Relaxed surfaces of MgCu (P63/mmc)

Miller indices refer to the conventional cell with roughly a = 5.1 Å, c = 8.2 Å. A slab's termination, or an adsorbate's site, needn't be the most stable one. Unless it was free, the lattice is the bulk crystal's, which may come from another functional.

A (0001) slab (24 Cu and 24 Mg atoms), relaxed in r2SCAN:
48
Lattice="5.1295 0 0 0 8.8845 0 0 0 30.5868" pbc="T T F"
Mg 0 8.839 7.022
Mg 2.565 1.577 7.926
Mg 0 5.826 7.94
Cu 0 1.562 9.063
Cu 2.565 5.907 9.131
Cu 1.34 8.057 9.09
Cu 3.79 8.057 9.09
Cu 1.249 3.687 9.155
Cu 3.881 3.687 9.155
Mg 2.565 1.479 10.737
Mg 0 5.913 10.751
Mg 0 0 11.128
Mg 2.565 4.44 11.212
Mg 0 2.953 11.785
Mg 2.565 7.407 11.77
Cu 1.334 0.766 13.218
Cu 3.796 0.766 13.218
Cu 0 7.349 13.221
Cu 2.565 2.891 13.262
Cu 1.226 5.219 13.259
Cu 3.903 5.219 13.259
Mg 0 2.966 14.743
Mg 2.565 7.399 14.725
Mg 2.565 4.443 15.311
Mg 0 8.883 15.276
Mg 2.565 1.476 15.843
Mg 0 5.928 15.862
Cu 0 1.551 17.325
Cu 1.338 8.107 17.327
Cu 3.791 8.107 17.327
Cu 1.231 3.676 17.369
Cu 3.899 3.676 17.369
Cu 2.565 5.978 17.366
Mg 2.565 1.49 18.801
Mg 0 5.92 18.817
Mg 0 0.002 19.375
Mg 2.565 4.442 19.459
Mg 0 2.963 19.85
Mg 2.565 7.414 19.836
Cu 1.316 0.755 21.432
Cu 3.813 0.755 21.432
Cu 2.565 2.88 21.524
Cu 1.225 5.27 21.496
Cu 3.905 5.27 21.496
Cu 0 7.42 21.456
Mg 2.565 7.501 22.647
Mg 0 2.865 22.66
Mg 2.565 4.488 23.565

A (11-22) slab (30 Cu and 30 Mg atoms), relaxed in r2SCAN:
60
Lattice="8.8845 0 0 0 9.6158 0 0 0 25.1668" pbc="T T F"
Cu 2.928 0.181 7.58
Mg 4.503 2.165 7.838
Mg 0.088 6.738 7.908
Mg 7.447 1.396 8.036
Mg 5.92 6.217 8.056
Cu 0.777 9.244 8.339
Cu 8.062 4.359 8.447
Cu 3.557 4.556 8.4
Cu 5.194 9.266 8.402
Mg 1.461 2.49 8.51
Mg 3.037 7.338 8.619
Cu 5.932 3.684 9.345
Cu 7.384 8.465 9.251
Mg 1.454 5.007 10.107
Mg 2.978 0.246 10.17
Cu 3.64 2.994 10.368
Cu 8.077 3.058 10.42
Cu 0.768 7.766 10.373
Cu 5.278 7.908 10.389
Mg 8.869 0.634 10.466
Mg 4.456 5.484 10.493
Mg 5.883 1.173 10.669
Mg 7.448 5.975 10.677
Cu 1.537 2.399 11.497
Cu 2.89 7.224 11.527
Mg 5.946 3.65 12.272
Mg 7.387 8.451 12.264
Cu 3.667 1.777 12.489
Cu 0.765 6.59 12.503
Mg 0 4.143 12.583
Mg 4.442 8.951 12.583
Cu 8.12 1.697 12.664
Cu 5.217 6.51 12.678
Mg 2.939 4.636 12.895
Mg 1.498 9.451 12.903
Cu 5.994 1.063 13.64
Cu 7.348 5.888 13.669
Mg 1.436 2.312 14.49
Mg 3.002 7.114 14.498
Mg 4.429 2.803 14.674
Cu 0.808 5.229 14.747
Mg 0.016 7.652 14.701
Cu 3.607 0.379 14.778
Cu 8.117 0.521 14.793
Cu 5.245 5.292 14.798
Mg 5.906 8.041 14.996
Mg 7.43 3.279 15.06
Cu 2.953 4.602 15.822
Cu 1.501 9.437 15.916
Mg 5.848 0.948 16.548
Cu 0.823 3.927 16.72
Mg 7.424 5.796 16.656
Cu 5.328 3.73 16.767
Cu 3.69 8.636 16.765
Cu 8.107 8.658 16.827
Mg 2.965 2.07 17.111
Mg 1.438 6.89 17.131
Mg 8.796 1.548 17.259
Mg 4.381 6.121 17.328
Cu 5.957 8.105 17.587

A (20-21) slab (30 Cu and 30 Mg atoms), relaxed in r2SCAN with the first 20 atoms held:
60
Lattice="5.1295 0 0 2.5647 16.8625 0 0 0 24.5262" pbc="T T F"
Mg 5.129 6.516 10.431
Mg 2.565 2.753 10.938
Mg 2.565 15.852 11.445
Cu 3.911 8.842 11.796
Cu 6.348 8.842 11.796
Mg 5.129 11.538 11.802
Cu 2.565 0.382 11.902
Mg 2.565 6.676 12.01
Cu 2.565 12.97 12.117
Mg 5.129 1.813 12.217
Cu 1.219 4.51 12.223
Cu 3.911 4.51 12.223
Mg 5.129 14.363 12.574
Mg 2.565 10.599 13.081
Mg 5.129 6.835 13.588
Mg 2.565 2.522 13.945
Cu 3.911 16.688 13.938
Cu 6.348 16.688 13.938
Cu 2.565 8.228 14.044
Mg 2.565 14.522 14.152
Mg 2.565 0.157 7.314
Mg 5.129 7.718 7.357
Mg 2.565 12.639 7.542
Cu 5.13 1.518 7.738
Cu 3.747 9.92 7.767
Cu 6.512 9.919 7.766
Mg 2.565 3.082 7.933
Cu 5.129 14.25 7.896
Cu 1.251 5.555 8.151
Cu 3.878 5.555 8.15
Mg 2.565 15.539 8.266
Mg 5.129 11.803 8.661
Mg 2.564 7.877 9.186
Mg 5.129 3.624 9.626
Cu 1.222 0.97 9.712
Cu 3.908 0.971 9.712
Cu 5.129 9.307 9.726
Mg 5.13 15.662 9.913
Cu 2.564 5.086 10.057
Mg 2.565 10.794 10.108
Cu 3.789 13.482 10.086
Cu 6.469 13.481 10.087
Cu 5.129 4.041 14.297
Cu 3.912 12.359 14.333
Cu 6.347 12.358 14.334
Mg 5.13 9.705 14.361
Mg 2.565 5.473 14.846
Mg 5.129 1.523 15.357
Mg 5.13 14.613 15.78
Cu 1.266 7.788 15.962
Cu 3.864 7.787 15.962
Mg 2.565 10.29 16.067
Cu 1.379 3.425 16.25
Cu 2.566 15.939 16.155
Cu 3.75 3.425 16.251
Cu 5.129 11.758 16.337
Mg 2.564 0.672 16.471
Mg 5.13 5.64 16.71
Mg 2.565 13.135 16.764
Mg 5.13 9.431 17.553

A (10-13) slab (30 Cu and 30 Mg atoms), relaxed in r2SCAN with the first 19 atoms held:
60
Lattice="5.1295 0 0 2.5647 15.6127 0 0 0 25.66" pbc="T T F"
Mg 2.565 10.854 10.732
Cu 3.784 13.543 10.805
Cu 6.475 13.543 10.805
Mg 2.565 0.558 10.916
Cu 5.129 4.504 11.557
Mg 2.565 8.029 11.788
Cu 5.129 11.554 12.019
Mg 2.565 15.5 12.66
Cu 1.346 2.515 12.772
Cu 3.784 2.515 12.772
Mg 2.565 5.204 12.845
Mg 5.129 13.939 12.945
Mg 5.129 7.062 13.046
Cu 3.911 9.751 13.119
Cu 6.348 9.751 13.119
Mg 2.565 12.379 13.231
Cu 2.565 0.712 13.872
Mg 5.129 4.237 14.103
Cu 2.565 7.762 14.334
Mg 5.129 0.08 6.934
Cu 2.563 3.377 7.662
Mg 2.565 5.901 7.915
Mg 5.129 7.556 8.177
Mg 2.564 12.75 8.246
Mg 5.129 4.189 8.42
Cu 3.8 9.96 8.366
Cu 6.458 9.96 8.366
Mg 5.129 14.727 8.411
Cu 1.333 1.567 8.561
Cu 3.796 1.568 8.561
Cu 2.564 8.092 9.226
Mg 5.129 11.876 9.347
Cu 2.565 15.293 9.605
Mg 2.566 3.726 10.308
Cu 1.245 6.241 10.361
Cu 3.885 6.241 10.36
Mg 5.13 2.127 10.629
Mg 5.129 9.042 10.633
Mg 5.13 11.697 14.91
Cu 3.802 14.353 15.095
Cu 6.458 14.353 15.094
Mg 5.129 1.394 15.15
Mg 2.565 3.218 15.261
Mg 2.565 10.153 15.259
Cu 1.32 6.024 15.527
Cu 3.809 6.024 15.529
Mg 5.129 8.538 15.552
Cu 2.563 12.61 16.313
Mg 2.565 0.398 16.572
Cu 5.129 4.179 16.667
Cu 3.86 10.755 17.329
Cu 6.396 10.755 17.327
Mg 2.565 8.046 17.419
Mg 5.13 13.139 17.417
Cu 1.232 2.307 17.526
Cu 3.897 2.308 17.526
Mg 2.565 15.122 17.58
Mg 2.564 4.708 17.717
Mg 5.129 6.372 17.975
Cu 5.13 8.912 18.144

A (10-12) slab (48 Cu and 48 Mg atoms), relaxed in r2SCAN with the first 36 atoms held:
96
Lattice="10.259 0 0 0 12.0452 0 0 0 26.3184" pbc="T T F"
Mg 0 0.946 11.159
Mg 5.129 0.946 11.159
Cu 2.565 8.995 11.289
Cu 7.694 8.995 11.289
Mg 0 5.492 11.739
Mg 5.129 5.492 11.739
Mg 2.565 11.515 11.739
Mg 7.694 11.515 11.739
Cu 2.565 1.989 12.19
Cu 7.694 1.989 12.19
Mg 0 10.038 12.319
Mg 5.129 10.038 12.319
Cu 1.346 7.438 12.714
Cu 3.784 7.438 12.714
Cu 6.475 7.438 12.714
Cu 8.913 7.438 12.714
Mg 2.565 4.784 13.159
Mg 7.694 4.784 13.159
Mg 0 2.923 13.319
Mg 5.129 2.923 13.319
Cu 1.219 0.269 13.764
Cu 3.911 0.269 13.764
Cu 6.348 0.269 13.764
Cu 9.04 0.269 13.764
Mg 2.565 9.715 14.159
Mg 7.694 9.715 14.159
Cu 0 5.719 14.288
Cu 5.129 5.719 14.288
Mg 2.565 2.215 14.739
Mg 7.694 2.215 14.739
Mg 0 8.238 14.739
Mg 5.129 8.238 14.739
Cu 0 10.757 15.189
Cu 5.129 10.757 15.189
Mg 2.565 6.761 15.319
Mg 7.694 6.761 15.319
Mg 2.565 11.465 7.417
Mg 0.044 9.47 7.468
Mg 5.086 9.47 7.468
Cu 1.224 6.687 7.975
Cu 3.905 6.687 7.975
Cu 6.38 6.793 7.99
Cu 9.008 6.793 7.99
Mg 5.139 2.646 8.334
Mg 10.25 2.646 8.334
Mg 2.565 4.346 8.276
Mg 7.694 4.349 8.262
Cu 0.138 0.103 8.465
Cu 4.991 0.103 8.465
Mg 7.694 8.894 8.525
Mg 2.565 8.699 8.586
Mg 7.694 1.039 9.127
Cu 5.173 5.079 9.194
Cu 10.216 5.079 9.194
Mg 2.565 1.396 9.45
Cu 1.252 10.557 9.795
Cu 3.878 10.557 9.795
Cu 6.337 10.64 9.791
Cu 9.051 10.64 9.791
Mg 5.152 8.044 10.171
Mg 10.237 8.044 10.171
Mg 2.565 6.246 10.417
Mg 7.694 6.274 10.394
Cu 1.305 3.499 10.689
Cu 3.824 3.499 10.689
Cu 6.451 3.453 10.675
Cu 8.938 3.453 10.675
Cu 6.378 4.229 15.794
Cu 9.01 4.229 15.794
Cu 1.248 4.259 15.79
Cu 3.881 4.259 15.79
Mg 5.133 1.39 16.065
Mg 10.255 1.39 16.065
Mg 7.694 11.706 16.26
Mg 2.565 11.671 16.358
Cu 1.358 9.144 16.597
Cu 3.771 9.144 16.597
Cu 6.414 9.246 16.732
Cu 8.975 9.246 16.732
Cu 7.694 2.526 17.296
Cu 2.565 2.674 17.252
Mg 0.001 6.645 17.305
Mg 5.128 6.645 17.305
Cu 2.565 7.59 17.91
Cu 7.694 7.626 17.902
Mg 7.694 5.048 18.058
Mg 2.565 5.06 18.131
Mg 5.168 3.367 18.164
Mg 10.22 3.367 18.164
Mg 0.336 10.714 18.264
Mg 4.794 10.714 18.264
Cu 6.399 0.789 18.411
Cu 8.989 0.789 18.411
Cu 1.289 1.055 18.405
Cu 3.84 1.055 18.405
Mg 7.694 10.385 18.885

A (11-20) slab (30 Cu and 30 Mg atoms), relaxed in r2SCAN:
60
Lattice="8.1334 0 0 0 8.8845 0 0 0 27.0169" pbc="T T F"
Cu 2.033 3.73 7.487
Cu 6.1 5.154 7.487
Mg 0 0 8.056
Mg 4.067 0 8.056
Mg 4.586 2.99 8.446
Mg 7.614 2.99 8.446
Mg 0.519 5.895 8.446
Mg 3.548 5.895 8.446
Cu 2.033 1.568 8.63
Cu 6.1 7.316 8.63
Cu 6.1 0.772 9.609
Cu 2.033 8.112 9.609
Cu 2.033 3.693 9.773
Cu 6.1 5.191 9.773
Mg 0.538 1.442 10.928
Mg 3.529 1.442 10.928
Mg 4.605 7.442 10.928
Mg 7.596 7.442 10.928
Cu 6.1 2.853 10.969
Mg 0 4.442 11.038
Mg 4.067 4.442 11.038
Cu 2.033 6.031 10.969
Cu 6.1 0.722 12.096
Cu 2.033 8.163 12.096
Cu 2.033 3.657 12.318
Cu 6.1 5.227 12.318
Mg 0 0 13.508
Mg 4.067 0 13.508
Cu 2.033 1.541 13.508
Mg 4.639 2.917 13.508
Mg 7.561 2.917 13.508
Mg 0.573 5.967 13.508
Mg 3.494 5.967 13.508
Cu 6.1 7.344 13.508
Cu 2.033 3.657 14.699
Cu 6.1 5.227 14.699
Cu 6.1 0.722 14.92
Cu 2.033 8.163 14.92
Cu 6.1 2.853 16.048
Mg 0 4.442 15.979
Mg 4.067 4.442 15.979
Cu 2.033 6.031 16.048
Mg 0.538 1.442 16.089
Mg 3.529 1.442 16.089
Mg 4.605 7.442 16.089
Mg 7.596 7.442 16.089
Cu 2.033 3.693 17.244
Cu 6.1 5.191 17.244
Cu 6.1 0.772 17.408
Cu 2.033 8.112 17.408
Cu 2.033 1.568 18.387
Cu 6.1 7.316 18.387
Mg 4.586 2.99 18.571
Mg 7.614 2.99 18.571
Mg 0.519 5.895 18.571
Mg 3.548 5.895 18.571
Mg 0 0 18.961
Mg 4.067 0 18.961
Cu 2.033 3.73 19.53
Cu 6.1 5.154 19.53

A (11-22) slab (30 Cu and 30 Mg atoms), relaxed in r2SCAN with the first 22 atoms held:
60
Lattice="8.8845 0 0 0 9.6158 0 0 0 24.386" pbc="T T F"
Mg 0 0.703 10.414
Cu 8.108 3.141 10.36
Mg 4.442 5.511 10.414
Cu 5.219 7.949 10.36
Cu 3.665 3.074 10.468
Cu 0.777 7.882 10.468
Mg 5.923 1.185 10.718
Mg 7.404 5.993 10.718
Cu 1.554 2.423 11.499
Cu 2.888 7.231 11.499
Mg 5.923 3.661 12.28
Mg 7.404 8.469 12.28
Cu 3.665 1.773 12.53
Cu 0.777 6.581 12.53
Cu 8.108 1.705 12.637
Mg 0 4.143 12.583
Cu 5.219 6.513 12.637
Mg 4.442 8.951 12.583
Mg 2.962 4.625 12.887
Mg 1.481 9.433 12.887
Cu 5.996 1.055 13.668
Cu 7.331 5.863 13.668
Cu 2.962 0.188 7.561
Cu 1.481 4.996 7.561
Mg 4.528 2.179 7.845
Mg 8.799 6.987 7.845
Mg 7.447 1.444 8.031
Mg 5.88 6.252 8.031
Cu 3.634 4.521 8.346
Cu 0.808 9.329 8.346
Cu 8.119 4.481 8.376
Cu 5.208 9.289 8.376
Mg 1.511 2.497 8.507
Mg 2.932 7.305 8.507
Cu 5.975 3.733 9.322
Cu 7.352 8.541 9.322
Mg 2.998 0.247 10.159
Mg 1.444 5.055 10.159
Mg 1.429 2.296 14.473
Mg 3.013 7.104 14.473
Cu 3.579 0.41 14.746
Mg 4.43 2.817 14.715
Cu 0.864 5.218 14.746
Mg 0.012 7.625 14.715
Cu 8.077 0.498 14.793
Cu 5.249 5.306 14.793
Mg 7.414 3.227 15.031
Mg 5.913 8.035 15.031
Cu 3.013 4.654 15.905
Cu 1.43 9.462 15.905
Mg 5.8 0.889 16.57
Mg 7.527 5.697 16.57
Cu 0.857 3.881 16.684
Cu 3.585 8.688 16.684
Cu 5.336 3.804 16.795
Cu 7.991 8.612 16.795
Mg 2.939 2.054 17.116
Mg 1.504 6.862 17.116
Mg 8.741 1.547 17.243
Mg 4.585 6.355 17.243

A (10-11) slab (18 Cu and 18 Mg atoms), relaxed in r2SCAN with the first 12 atoms held:
36
Lattice="5.1295 0 0 2.5647 9.2675 0 0 0 25.3786" pbc="T T F"
Cu 5.129 1.84 11.059
Mg 5.129 4.799 11.071
Mg 2.565 8.578 11.448
Mg 2.565 3.089 11.825
Cu 2.565 6.048 11.837
Mg 5.129 7.368 12.474
Cu 1.346 0.722 13.104
Cu 3.784 0.722 13.104
Mg 5.129 2.879 13.397
Cu 3.784 5.036 13.69
Cu 6.475 5.036 13.69
Mg 2.565 7.658 14.32
Mg 2.565 1.298 7.253
Mg 2.568 6.846 7.307
Cu 2.566 3.995 7.354
Mg 5.13 5.029 7.866
Cu 5.129 8.073 8.016
Mg 5.129 0.22 8.61
Cu 1.243 2.728 9.124
Cu 3.886 2.725 9.125
Mg 2.566 4.943 9.568
Cu 3.907 7.108 9.85
Cu 6.352 7.107 9.85
Mg 2.564 0.501 10.356
Mg 2.564 2.636 14.983
Cu 5.128 9.099 15.06
Mg 5.129 6.511 15.268
Cu 5.125 3.997 15.657
Mg 5.128 0.985 15.906
Mg 2.564 5.317 16.362
Cu 3.778 7.869 16.9
Cu 6.479 7.869 16.899
Cu 1.31 3.089 17.406
Cu 3.815 3.089 17.408
Mg 2.563 0.75 17.706
Mg 5.13 5.6 18.005

A (30-32) slab (48 Cu and 48 Mg atoms), relaxed in r2SCAN with the first 36 atoms held:
96
Lattice="5.1295 0 0 0 25.9674 0 0 0 25.4511" pbc="T T F"
Cu 0 21.549 10.765
Cu 2.565 25.827 10.902
Mg 0 1.26 11.334
Mg 2.565 22.899 11.334
Mg 2.565 6.123 11.529
Cu 1.219 8.299 11.495
Cu 3.911 8.299 11.495
Mg 0 19.106 11.529
Cu 1.219 3.946 11.563
Cu 3.911 3.946 11.563
Mg 0 10.986 11.724
Mg 2.565 15.314 11.724
Cu 2.565 12.386 12.156
Cu 0 16.664 12.294
Mg 0 13.737 12.726
Mg 2.565 18.065 12.726
Mg 2.565 9.944 12.92
Mg 0 22.928 12.92
Cu 1.346 25.104 12.886
Cu 3.784 25.104 12.886
Cu 1.346 20.751 12.955
Cu 3.784 20.751 12.955
Mg 2.565 1.823 13.115
Mg 0 6.151 13.115
Cu 0 3.224 13.547
Cu 2.565 7.502 13.685
Mg 2.565 4.574 14.117
Mg 0 8.902 14.117
Mg 0 0.781 14.312
Cu 1.219 11.589 14.346
Cu 3.911 11.589 14.346
Mg 2.565 13.765 14.312
Cu 1.219 15.942 14.277
Cu 3.911 15.942 14.277
Mg 0 18.628 14.507
Mg 2.565 22.956 14.507
Mg 0 7.486 6.973
Mg 2.565 20.667 7.184
Mg 2.565 2.699 7.362
Cu 1.255 5.247 7.58
Cu 3.874 5.247 7.58
Cu 1.381 9.675 7.558
Cu 3.749 9.675 7.558
Mg 2.565 12.436 7.579
Mg 0 16.872 7.678
Cu 0 14.015 8.059
Cu 2.565 18.227 8.195
Mg 2.565 24.433 8.291
Mg 2.565 15.304 8.52
Mg 0 11.499 8.599
Mg 0 19.68 8.581
Cu 1.216 0.675 8.84
Cu 3.914 0.675 8.84
Mg 2.565 7.529 8.794
Cu 1.305 22.198 8.901
Cu 3.825 22.198 8.901
Mg 0 3.25 8.956
Cu 2.565 4.69 9.465
Cu 0 8.909 9.453
Mg 0 6.093 9.931
Mg 2.565 10.366 9.965
Cu 1.346 17.452 10.139
Cu 3.783 17.452 10.139
Mg 2.565 2.29 10.216
Cu 1.339 13.068 10.168
Cu 3.79 13.068 10.168
Mg 0 15.273 10.172
Mg 0 24.434 10.167
Mg 2.565 20.117 10.326
Cu 2.565 20.107 14.98
Cu 0 24.352 15.007
Mg 0 4.655 15.615
Mg 0 21.489 15.632
Mg 2.565 25.793 15.569
Cu 1.338 2.472 15.668
Cu 3.792 2.472 15.668
Cu 1.318 6.905 15.717
Cu 3.812 6.905 15.717
Mg 2.565 17.508 15.844
Mg 2.565 9.418 15.858
Mg 0 13.743 15.949
Cu 0 10.878 16.288
Cu 2.565 15.013 16.428
Mg 2.565 12.187 16.83
Mg 0 16.584 16.889
Cu 1.186 19.334 16.879
Cu 3.943 19.334 16.879
Cu 1.313 23.743 16.871
Cu 3.817 23.743 16.871
Mg 0 0.264 17.289
Mg 2.565 4.86 17.34
Mg 0 8.565 17.401
Mg 2.565 21.51 17.467
Cu 2.565 1.899 17.62
Cu 0 5.917 17.665
Mg 0 3.141 18.129

A (10-12) slab (24 Cu and 24 Mg atoms), relaxed in r2SCAN with the first 19 atoms held:
48
Lattice="5.1295 0 0 0 12.0452 0 0 0 25.8735" pbc="T T F"
Cu 1.346 3.546 10.764
Cu 3.784 3.546 10.764
Mg 0 0.946 11.159
Cu 2.565 8.995 11.289
Mg 0 5.492 11.739
Mg 2.565 11.515 11.739
Cu 2.565 1.989 12.19
Mg 0 10.038 12.319
Cu 1.346 7.438 12.714
Cu 3.784 7.438 12.714
Mg 2.565 4.784 13.159
Mg 0 2.923 13.319
Cu 1.219 0.269 13.764
Cu 3.911 0.269 13.764
Mg 2.565 9.715 14.159
Cu 0 5.719 14.288
Mg 2.565 2.215 14.739
Mg 0 8.238 14.739
Cu 0 10.757 15.189
Mg 0 9.501 7.422
Mg 2.565 11.514 7.421
Cu 1.228 6.707 7.998
Cu 3.902 6.707 7.998
Mg 0 2.622 8.321
Mg 2.565 4.348 8.289
Cu 0 0.075 8.375
Mg 2.565 8.754 8.55
Cu 0 5.039 9.209
Mg 2.565 1.405 9.474
Cu 1.243 10.62 9.775
Cu 3.886 10.62 9.775
Mg 0 8.065 10.16
Mg 2.565 6.271 10.417
Mg 2.565 6.737 15.368
Cu 1.249 4.252 15.785
Cu 3.881 4.252 15.785
Mg 0 1.398 16.054
Mg 2.565 11.639 16.427
Cu 1.331 9.174 16.642
Cu 3.799 9.174 16.642
Cu 2.565 2.661 17.26
Mg 0 6.67 17.326
Cu 2.565 7.602 17.907
Mg 0 3.43 18.142
Mg 2.565 5.073 18.119
Mg 0 10.783 18.154
Cu 1.265 1.036 18.393
Cu 3.865 1.036 18.393

A (10-12) slab (24 Cu and 24 Mg atoms), relaxed in r2SCAN:
48
Lattice="5.1295 0 0 0 12.0452 0 0 0 26.1588" pbc="T T F"
Mg 0 2.893 7.373
Cu 1.241 0.232 7.816
Cu 3.889 0.232 7.816
Mg 0 8.138 8.125
Mg 2.565 9.851 8.058
Mg 2.565 2.287 8.424
Cu 0 5.583 8.356
Mg 2.565 6.557 8.966
Cu 0 10.578 8.976
Cu 1.227 4.039 9.678
Cu 3.902 4.039 9.678
Mg 0 1.471 10.069
Mg 2.565 11.742 10.218
Cu 1.326 8.929 10.426
Cu 3.803 8.929 10.426
Mg 0 6.487 10.927
Cu 2.565 2.414 11.139
Mg 0 10.877 11.532
Mg 2.565 5.021 11.594
Cu 2.565 7.552 12.036
Mg 0 3.51 12.209
Cu 1.336 0.816 12.547
Cu 3.794 0.816 12.547
Mg 2.565 10.286 12.997
Mg 0 8.405 13.162
Cu 1.229 5.83 13.611
Cu 3.901 5.83 13.611
Mg 2.565 3.136 13.949
Cu 0 11.139 14.123
Mg 0 1.625 14.565
Mg 2.565 7.814 14.627
Cu 0 4.233 15.02
Mg 2.565 0.159 15.232
Cu 1.238 9.762 15.733
Cu 3.891 9.762 15.733
Mg 0 6.949 15.94
Mg 2.565 5.175 16.089
Cu 1.338 2.607 16.481
Cu 3.792 2.607 16.481
Mg 0 0.089 17.193
Cu 2.565 8.114 17.182
Mg 0 4.359 17.734
Cu 2.565 1.063 17.802
Mg 2.565 10.553 18.034
Mg 0 8.841 18.101
Cu 1.324 6.414 18.343
Cu 3.805 6.414 18.343
Mg 2.565 3.753 18.785

A (30-32) slab (48 Cu and 48 Mg atoms), relaxed in r2SCAN with the first 36 atoms held:
96
Lattice="5.1295 0 0 0 25.9674 0 0 0 25.2906" pbc="T T F"
Cu 2.565 12.386 10.604
Cu 0 16.664 10.742
Mg 0 13.737 11.174
Mg 2.565 18.065 11.174
Cu 1.346 25.104 11.334
Cu 3.784 25.104 11.334
Mg 2.565 9.944 11.369
Cu 1.346 20.751 11.403
Cu 3.784 20.751 11.403
Mg 0 22.928 11.369
Mg 2.565 1.823 11.563
Mg 0 6.151 11.563
Cu 0 3.224 11.995
Cu 2.565 7.502 12.133
Mg 2.565 4.574 12.565
Mg 0 8.902 12.565
Cu 1.219 15.942 12.726
Cu 3.911 15.942 12.726
Mg 0 0.781 12.76
Cu 1.219 11.589 12.794
Cu 3.911 11.589 12.794
Mg 2.565 13.765 12.76
Mg 0 18.628 12.955
Mg 2.565 22.956 12.955
Cu 2.565 20.029 13.387
Cu 0 24.307 13.524
Mg 0 21.379 13.956
Mg 2.565 25.707 13.956
Cu 1.346 6.779 14.117
Cu 3.784 6.779 14.117
Cu 1.346 2.426 14.186
Cu 3.784 2.426 14.186
Mg 0 4.603 14.151
Mg 2.565 17.586 14.151
Mg 2.565 9.466 14.346
Mg 0 13.794 14.346
Mg 2.565 24.399 6.806
Mg 0 11.464 7.003
Cu 1.18 0.572 7.419
Cu 3.95 0.572 7.419
Mg 0 3.3 7.421
Mg 2.565 7.7 7.5
Cu 1.313 22.223 7.494
Cu 3.816 22.223 7.494
Cu 2.565 4.881 7.885
Cu 0 9.047 8.031
Mg 0 15.168 8.155
Mg 0 6.153 8.359
Mg 2.565 10.488 8.418
Mg 2.565 2.377 8.455
Mg 2.565 20.046 8.635
Cu 1.263 12.972 8.729
Cu 3.866 12.972 8.729
Mg 0 24.397 8.68
Cu 1.383 17.317 8.807
Cu 3.747 17.317 8.807
Cu 0 21.546 9.321
Cu 2.565 25.759 9.312
Mg 0 1.247 9.823
Mg 2.565 22.888 9.804
Mg 0 19.135 9.862
Cu 1.224 3.924 10.018
Cu 3.905 3.924 10.018
Mg 2.565 6.117 10.01
Cu 1.219 8.289 9.981
Cu 3.911 8.289 9.981
Mg 2.565 15.189 10.046
Mg 0 10.94 10.165
Cu 0 10.936 14.817
Cu 2.565 15.186 14.838
Mg 0 16.606 15.38
Mg 2.565 12.322 15.472
Cu 1.229 19.279 15.507
Cu 3.9 19.279 15.507
Mg 2.565 21.492 15.511
Cu 1.257 23.734 15.545
Cu 3.872 23.734 15.545
Mg 0 0.287 15.707
Mg 0 8.35 15.679
Mg 2.565 4.61 15.789
Cu 2.565 1.791 16.13
Cu 0 5.86 16.265
Mg 0 3.052 16.688
Mg 2.565 7.44 16.738
Cu 1.38 10.17 16.721
Cu 3.75 10.17 16.721
Cu 1.249 14.561 16.697
Cu 3.881 14.561 16.697
Mg 2.565 17.011 17.123
Mg 0 21.295 17.108
Mg 0 12.336 17.312
Mg 2.565 25.477 17.298
Cu 0 18.526 17.423
Cu 2.565 22.833 17.611
Mg 2.565 19.881 17.969
Mg 0 23.982 17.99
